Relaxed surfaces of Ca2ScNi7P3 (I-4m2)

Miller indices refer to the conventional cell with roughly a = 3.9 Å, c = 24.9 Å. A slab's termination, or an adsorbate's site, needn't be the most stable one. Unless it was free, the lattice is the bulk crystal's, which may come from another functional.

A (001) slab (4 Ca, 14 Ni, 6 P and 2 Sc atoms), relaxed in r2SCAN with the first 12 atoms held:
26
Lattice="5.4506 0 0 0 5.4506 0 0 0 27.4126" pbc="T T F"
Ca 2.725 0 11.768
Ca 0 2.725 11.768
P 0 0 12.897
P 2.725 2.725 12.897
Ni 1.363 1.363 14.088
Ni 4.088 1.363 14.072
Ni 1.363 4.088 14.072
Ni 4.088 4.088 14.088
Ni 0 0 15.835
Sc 2.725 0 15.835
Sc 0 2.725 15.835
Ni 2.725 2.725 15.835
Ca 1.363 4.088 8.351
Ni 3.28 0.555 9.095
Ni 4.898 2.172 9.097
P 1.363 1.362 9.518
P 4.088 4.089 9.518
Ni 5.336 0.115 10.558
Ni 2.84 2.611 10.558
Ni 1.381 1.345 17.59
Ni 4.069 1.344 17.593
Ni 1.381 4.106 17.591
Ni 4.07 4.106 17.59
P 0.001 0 18.671
P 2.726 2.726 18.671
Ca 0 2.725 19.719

A (001) slab (4 Ca, 14 Ni, 6 P and 2 Sc atoms), relaxed in r2SCAN with the first 8 atoms held:
26
Lattice="5.4506 0 0 0 5.4506 0 0 0 26.2839" pbc="T T F"
Ca 2.725 0 11.768
Ca 0 2.725 11.768
P 0 0 12.897
P 2.725 2.725 12.897
Ni 1.363 1.363 14.088
Ni 4.088 1.363 14.072
Ni 1.363 4.088 14.072
Ni 4.088 4.088 14.088
Ca 2.622 2.829 7.493
Ca 0.109 5.342 7.497
Ni 3.2 0.475 8.93
Ni 4.976 2.251 8.93
P 1.363 1.364 9.582
P 4.086 4.087 9.582
Ni 5.32 0.131 10.583
Ni 2.853 2.597 10.588
Sc 2.726 0.002 15.849
Sc 5.449 2.725 15.849
Ni 0.001 5.449 15.802
Ni 2.723 2.727 15.868
Ni 1.268 1.269 17.631
Ni 4.183 1.267 17.63
Ni 1.268 4.182 17.631
Ni 4.182 4.183 17.631
P 2.726 2.724 18.159
P 0 0 18.88
